Relaxed surfaces of Pd3Se2 (R32)

Miller indices refer to the conventional cell with roughly a = 6.5 Å, c = 7.9 Å. A slab's termination, or an adsorbate's site, needn't be the most stable one. Unless it was free, the lattice is the bulk crystal's, which may come from another functional.

A (10-11) slab with H added as an adsorbate (1 H, 12 Pd and 8 Se atoms), relaxed in RPBE with the first 10 atoms held:
21
Lattice="4.6356 4.644 0 -4.6525 4.644 0 0 0 21.2586" pbc="T T F"
Se -1.122 3.534 5.89
Se 3.522 3.534 5.89
Pd -0.132 1.225 6.033
Pd -0.141 5.869 6.033
Pd -3.458 3.493 7.028
Pd 1.186 3.493 7.028
Se -3.448 5.779 8.198
Se 1.196 5.779 8.198
Pd -1.157 4.554 8.277
Pd 3.487 4.554 8.277
Pd 0.04 1.096 10.498
Se -1.159 3.419 10.511
Pd 0.014 5.778 10.523
Se -1.173 8.066 10.572
Pd 1.082 3.445 11.693
Pd 1.037 8.031 11.967
Pd -1.328 4.669 12.787
Pd 3.306 4.77 12.765
Se 0.986 1.18 12.885
Se 0.971 5.677 12.95
H -2.364 3.386 13.206

A (10-11) slab with H added as an adsorbate (1 H, 12 Pd and 8 Se atoms), relaxed in RPBE with the first 10 atoms held:
21
Lattice="4.6356 4.644 0 -4.6525 4.644 0 0 0 21.2586" pbc="T T F"
Se -1.122 3.534 5.89
Se 3.522 3.534 5.89
Pd -0.132 1.225 6.033
Pd -0.141 5.869 6.033
Pd -3.458 3.493 7.028
Pd 1.186 3.493 7.028
Se -3.448 5.779 8.198
Se 1.196 5.779 8.198
Pd -1.157 4.554 8.277
Pd 3.487 4.554 8.277
Pd 0.086 1.121 10.495
Pd 0.004 5.769 10.501
Se -1.164 3.422 10.567
Se -1.2 8.084 10.561
Pd 1.138 3.455 11.737
Pd 1.076 8.049 11.74
Pd -1.27 4.636 12.766
Se -3.541 5.72 12.846
Pd 3.377 4.881 12.89
Se 1.013 5.743 12.899
H 3.36 5.546 14.307

A (10-11) slab with O added as an adsorbate (1 O, 12 Pd and 8 Se atoms), relaxed in RPBE with the first 10 atoms held:
21
Lattice="4.6356 4.644 0 -4.6525 4.644 0 0 0 21.2586" pbc="T T F"
Se -1.122 3.534 5.89
Se 3.522 3.534 5.89
Pd -0.132 1.225 6.033
Pd -0.141 5.869 6.033
Pd -3.458 3.493 7.028
Pd 1.186 3.493 7.028
Se -3.448 5.779 8.198
Se 1.196 5.779 8.198
Pd -1.157 4.554 8.277
Pd 3.487 4.554 8.277
Pd 0.046 1.09 10.52
Pd 0.029 5.772 10.519
Se -1.178 8.028 10.524
Se -1.157 3.38 10.559
Pd 1.154 3.448 11.604
Pd 1.085 8.085 11.849
Pd 3.338 4.648 12.719
Pd -1.155 4.579 12.811
Se -3.322 5.79 12.774
Se 1.071 5.732 12.932
O 0.018 1.17 13.955

A (10-11) slab with O added as an adsorbate (1 O, 12 Pd and 8 Se atoms), relaxed in RPBE with the first 10 atoms held:
21
Lattice="4.6356 4.644 0 -4.6525 4.644 0 0 0 21.2586" pbc="T T F"
Se -1.122 3.534 5.89
Se 3.522 3.534 5.89
Pd -0.132 1.225 6.033
Pd -0.141 5.869 6.033
Pd -3.458 3.493 7.028
Pd 1.186 3.493 7.028
Se -3.448 5.779 8.198
Se 1.196 5.779 8.198
Pd -1.157 4.554 8.277
Pd 3.487 4.554 8.277
Pd 0.146 1.115 10.485
Se -1.124 3.38 10.492
Pd -0.06 5.688 10.594
Se 3.488 3.501 10.656
Pd 1.244 3.423 11.774
Pd 1.014 7.998 11.818
Pd 3.339 5.272 12.791
Se -3.339 5.666 12.764
Pd -1.219 4.102 12.95
Se 0.855 5.694 12.925
O -1.216 2.343 13.864

A (10-11) slab with OH added as an adsorbate (1 H, 1 O, 12 Pd and 8 Se atoms), relaxed in RPBE with the first 10 atoms held:
22
Lattice="4.6356 4.644 0 -4.6525 4.644 0 0 0 21.2586" pbc="T T F"
Se -1.122 3.534 5.89
Se 3.522 3.534 5.89
Pd -0.132 1.225 6.033
Pd -0.141 5.869 6.033
Pd -3.458 3.493 7.028
Pd 1.186 3.493 7.028
Se -3.448 5.779 8.198
Se 1.196 5.779 8.198
Pd -1.157 4.554 8.277
Pd 3.487 4.554 8.277
Pd 0.153 1.131 10.465
Se -1.132 3.388 10.508
Pd -0.04 5.691 10.561
Se 3.48 3.521 10.655
Pd 1.042 7.998 11.749
Pd 1.253 3.421 11.776
Pd 3.391 5.186 12.782
Se -3.334 5.656 12.755
Pd -1.196 4.25 12.889
Se 0.92 5.695 12.883
O -1.246 2.306 14.085
H -0.431 2.259 14.617

A (10-11) slab with OH added as an adsorbate (1 H, 1 O, 12 Pd and 8 Se atoms), relaxed in RPBE with the first 10 atoms held:
22
Lattice="4.6356 4.644 0 -4.6525 4.644 0 0 0 21.2586" pbc="T T F"
Se -1.122 3.534 5.89
Se 3.522 3.534 5.89
Pd -0.132 1.225 6.033
Pd -0.141 5.869 6.033
Pd -3.458 3.493 7.028
Pd 1.186 3.493 7.028
Se -3.448 5.779 8.198
Se 1.196 5.779 8.198
Pd -1.157 4.554 8.277
Pd 3.487 4.554 8.277
Pd 0.058 1.099 10.477
Pd 0.088 5.719 10.504
Se -1.131 8.03 10.545
Se -1.162 3.465 10.595
Pd 1.186 3.355 11.704
Pd 1.152 8.043 11.742
Pd 3.438 4.646 12.736
Se -3.564 5.696 12.824
Se 1.179 5.689 12.814
Pd -1.16 4.646 12.856
O -1.395 4.845 14.852
H -0.52 4.942 15.269

A (10-11) slab (6 Pd and 4 Se atoms), relaxed in r2SCAN:
10
Lattice="4.5559 0 0 -0.0215 4.5559 0 0 0 21.139" pbc="T T F"
Se 3.422 3.452 7.116
Pd 4.421 1.19 7.293
Pd 1.138 3.418 8.276
Se 1.185 1.122 9.426
Pd 3.399 4.45 9.485
Pd 0.036 1.071 11.654
Se 3.354 3.301 11.713
Pd 1.057 3.337 12.863
Pd 3.301 0.064 13.846
Se 1.034 1.053 14.023

A (10-11) slab with H added as an adsorbate (1 H, 12 Pd and 8 Se atoms), relaxed in r2SCAN with the first 10 atoms held:
21
Lattice="4.5344 4.5559 0 -4.5774 4.5559 0 0 0 21.139" pbc="T T F"
Se -1.134 3.452 5.866
Se 3.422 3.452 5.866
Pd -0.135 1.19 6.043
Pd -0.156 5.746 6.043
Pd -3.418 3.418 7.026
Pd 1.138 3.418 7.026
Pd -1.156 4.45 8.235
Pd 3.399 4.45 8.235
Se -3.392 5.678 8.176
Se 1.163 5.678 8.176
Pd 0.002 1.079 10.44
Pd -0.002 5.601 10.418
Se -1.22 7.861 10.419
Se -1.19 3.312 10.473
Pd 1.004 7.907 11.581
Pd 1.006 3.292 11.826
Pd -1.336 4.627 12.634
Pd 3.224 4.558 12.657
Se 0.952 0.987 12.84
Se 0.934 5.696 12.78
H 2.206 3.296 13.087

A (10-11) slab with H added as an adsorbate (1 H, 12 Pd and 8 Se atoms), relaxed in r2SCAN with the first 10 atoms held:
21
Lattice="4.5344 4.5559 0 -4.5774 4.5559 0 0 0 21.139" pbc="T T F"
Se -1.134 3.452 5.866
Se 3.422 3.452 5.866
Pd -0.135 1.19 6.043
Pd -0.156 5.746 6.043
Pd -3.418 3.418 7.026
Pd 1.138 3.418 7.026
Pd -1.156 4.45 8.235
Pd 3.399 4.45 8.235
Se -3.392 5.678 8.176
Se 1.163 5.678 8.176
Pd 0.059 1.068 10.42
Pd -0.032 5.624 10.422
Se -1.199 3.307 10.466
Se -1.245 7.892 10.47
Pd 1.077 3.361 11.636
Pd 0.999 7.865 11.626
Pd -1.285 4.492 12.634
Se -3.506 5.592 12.747
Pd 3.271 4.768 12.759
Se 0.942 5.615 12.801
H 3.26 5.367 14.185

A (10-11) slab with O added as an adsorbate (1 O, 12 Pd and 8 Se atoms), relaxed in r2SCAN with the first 10 atoms held:
21
Lattice="4.5344 4.5559 0 -4.5774 4.5559 0 0 0 21.139" pbc="T T F"
Se -1.134 3.452 5.866
Se 3.422 3.452 5.866
Pd -0.135 1.19 6.043
Pd -0.156 5.746 6.043
Pd -3.418 3.418 7.026
Pd 1.138 3.418 7.026
Pd -1.156 4.45 8.235
Pd 3.399 4.45 8.235
Se -3.392 5.678 8.176
Se 1.163 5.678 8.176
Pd 0.015 1.078 10.439
Se -1.201 3.275 10.423
Pd 0.005 5.594 10.434
Se -1.22 7.825 10.459
Pd 1.063 7.911 11.487
Pd 1.029 3.355 11.739
Pd -1.329 4.535 12.577
Pd 3.384 4.454 12.678
Se 1.265 5.674 12.663
Se 1.03 1.058 12.834
O -0.063 5.709 13.781

A (10-11) slab with C added as an adsorbate (1 C, 12 Pd and 8 Se atoms), relaxed in r2SCAN with the first 10 atoms held:
21
Lattice="4.5344 4.5559 0 -4.5774 4.5559 0 0 0 21.139" pbc="T T F"
Se -1.134 3.452 5.866
Se 3.422 3.452 5.866
Pd -0.135 1.19 6.043
Pd -0.156 5.746 6.043
Pd -3.418 3.418 7.026
Pd 1.138 3.418 7.026
Pd -1.156 4.45 8.235
Pd 3.399 4.45 8.235
Se -3.392 5.678 8.176
Se 1.163 5.678 8.176
Pd -0.008 5.651 10.394
Se -1.334 7.809 10.407
Pd 0.019 1.106 10.453
Se -1.25 3.312 10.466
Pd 0.988 3.356 11.649
Pd 0.964 7.939 11.676
C 0.581 0.665 12.357
Pd 3.22 4.627 12.583
Pd -1.358 4.678 12.587
Se 0.937 5.658 12.805
Se 1.539 1.665 13.554

A (10-11) slab (12 Pd and 8 Se atoms), relaxed in r2SCAN with the first 10 atoms held:
20
Lattice="4.5344 4.5559 0 -4.5774 4.5559 0 0 0 21.139" pbc="T T F"
Se -1.134 3.452 5.866
Se 3.422 3.452 5.866
Pd -0.135 1.19 6.043
Pd -0.156 5.746 6.043
Pd -3.418 3.418 7.026
Pd 1.138 3.418 7.026
Pd -1.156 4.45 8.235
Pd 3.399 4.45 8.235
Se -3.392 5.678 8.176
Se 1.163 5.678 8.176
Pd 0.04 1.063 10.403
Pd 0.024 5.619 10.403
Se -1.198 3.293 10.459
Se -1.215 7.849 10.459
Pd 1.061 3.328 11.609
Pd 1.041 7.886 11.618
Pd -1.27 4.61 12.589
Pd 3.289 4.606 12.593
Se 1.04 1.045 12.772
Se 1.022 5.599 12.775

A (10-11) slab with CH3 added as an adsorbate (1 C, 3 H, 12 Pd and 8 Se atoms), relaxed in r2SCAN with the first 10 atoms held:
24
Lattice="4.5344 4.5559 0 -4.5774 4.5559 0 0 0 21.139" pbc="T T F"
Se -1.134 3.452 5.866
Se 3.422 3.452 5.866
Pd -0.135 1.19 6.043
Pd -0.156 5.746 6.043
Pd -3.418 3.418 7.026
Pd 1.138 3.418 7.026
Pd -1.156 4.45 8.235
Pd 3.399 4.45 8.235
Se -3.392 5.678 8.176
Se 1.163 5.678 8.176
Pd -0.031 5.64 10.404
Pd 0.008 1.059 10.45
Se -1.203 3.302 10.462
Se 3.319 3.346 10.461
Pd 1.061 3.369 11.64
Pd 1.004 7.875 11.621
Pd -1.289 4.548 12.623
Se 1.053 1.061 12.76
Pd 3.287 4.665 12.777
Se 0.959 5.628 12.783
C 3.141 4.326 14.807
H 2.229 3.757 14.973
H -0.548 8.308 15.065
H 3.117 5.283 15.322

A (10-11) slab (12 Pd and 8 Se atoms), relaxed in HSE06+D4 with the first 10 atoms held:
20
Lattice="4.5344 4.5559 0 -4.5774 4.5559 0 0 0 21.139" pbc="T T F"
Se -1.134 3.452 5.866
Se 3.422 3.452 5.866
Pd -0.135 1.19 6.043
Pd -0.156 5.746 6.043
Pd -3.418 3.418 7.026
Pd 1.138 3.418 7.026
Pd -1.156 4.45 8.235
Pd 3.399 4.45 8.235
Se -3.392 5.678 8.176
Se 1.163 5.678 8.176
Pd 0.048 1.081 10.351
Se -1.164 3.308 10.433
Pd 0.027 5.637 10.351
Se -1.186 7.864 10.433
Pd 1.086 3.33 11.525
Pd 1.064 7.885 11.525
Pd -1.248 4.593 12.532
Pd 3.308 4.593 12.532
Se -3.512 5.585 12.631
Se 1.044 5.585 12.631

A (10-11) slab with C added as an adsorbate (1 C, 12 Pd and 8 Se atoms), relaxed in HSE06+D4 with the first 10 atoms held:
21
Lattice="4.5344 4.5559 0 -4.5774 4.5559 0 0 0 21.139" pbc="T T F"
Se -1.134 3.452 5.866
Se 3.422 3.452 5.866
Pd -0.135 1.19 6.043
Pd -0.156 5.746 6.043
Pd -3.418 3.418 7.026
Pd 1.138 3.418 7.026
Pd -1.156 4.45 8.235
Pd 3.399 4.45 8.235
Se -3.392 5.678 8.176
Se 1.163 5.678 8.176
Pd 0.021 1.104 10.333
Se -1.311 3.271 10.39
Se 3.302 3.336 10.438
Pd -0.025 5.697 10.394
Pd 0.953 3.411 11.568
Pd 0.954 7.923 11.61
C 0.549 5.237 12.251
Pd -1.344 4.667 12.508
Pd 3.145 4.714 12.498
Se 0.909 1.105 12.672
Se 1.46 6.219 13.474

A (10-11) slab with CH3 added as an adsorbate (1 C, 3 H, 12 Pd and 8 Se atoms), relaxed in HSE06+D4 with the first 10 atoms held:
24
Lattice="4.5344 4.5559 0 -4.5774 4.5559 0 0 0 21.139" pbc="T T F"
Se -1.134 3.452 5.866
Se 3.422 3.452 5.866
Pd -0.135 1.19 6.043
Pd -0.156 5.746 6.043
Pd -3.418 3.418 7.026
Pd 1.138 3.418 7.026
Pd -1.156 4.45 8.235
Pd 3.399 4.45 8.235
Se -3.392 5.678 8.176
Se 1.163 5.678 8.176
Pd 0.05 1.067 10.37
Se -1.161 3.32 10.426
Pd -0.03 5.637 10.365
Se -1.232 7.908 10.438
Pd 1.036 7.861 11.516
Pd 1.071 3.355 11.563
Pd -1.283 4.532 12.566
Se -3.523 5.583 12.63
Se 0.979 5.61 12.647
Pd 3.289 4.68 12.702
C 3.197 4.948 14.732
H -1.403 1.45 14.975
H 2.311 4.413 15.07
H 4.104 4.507 15.142
